Relaxed structures: K2Pd2CoS4

In K2Pd2CoS4, the spins of the Co atoms were started parallel, alternating in sign from one plane of Co to the next, or absent. Indices refer to the conventional cell of the ordered crystal (Fmmm). The atoms, the lattice and the sizes of the moments relaxed in each state.

K2Pd2CoS4 (Fmmm), spins alternating (001) planes, relaxed in PBEsol (VASP):
{"group": "Fmmm", "cell": {"a": 6.229, "b": 9.792, "c": 13.048}, "sites": [["Co", "4a", 0, 0, 0], ["K", "8i", 0, 0, 0.3438], ["Pd", "8e", 0.25, 0.25, 0], ["S", "16m", 0, 0.1617, 0.1158]]}

K2Pd2CoS4 (Fmmm), spins alternating (010) planes, relaxed in PBEsol (VASP):
{"group": "Fmmm", "cell": {"a": 6.209, "b": 9.841, "c": 13.028}, "sites": [["Co", "4a", 0, 0, 0], ["K", "8i", 0, 0, 0.3442], ["Pd", "8e", 0.25, 0.25, 0], ["S", "16m", 0, 0.1609, 0.1159]]}

K2Pd2CoS4 (started in Fmmm), spins alternating (100) planes, relaxed in PBEsol (VASP):
{"group": "Cmmm", "cell": {"a": 9.837, "b": 13.032, "c": 6.211}, "sites": [["Co", "2a", 0, 0, 0], ["Co", "2c", 0, 0.5, 0.5], ["K", "4i", 0, 0.3442, 0], ["K", "4j", 0, 0.1559, 0.5], ["Pd", "8o", 0.25, 0, 0.25], ["S", "8p", 0.1609, 0.1159, 0], ["S", "8q", 0.1609, 0.3841, 0.5]]}

K2Pd2CoS4 (Fmmm), no spin, relaxed in PBEsol (VASP):
{"group": "Fmmm", "cell": {"a": 6.246, "b": 9.709, "c": 13.088}, "sites": [["Co", "4a", 0, 0, 0], ["K", "8i", 0, 0, 0.343], ["Pd", "8e", 0.25, 0.25, 0], ["S", "16m", 0, 0.1625, 0.1156]]}
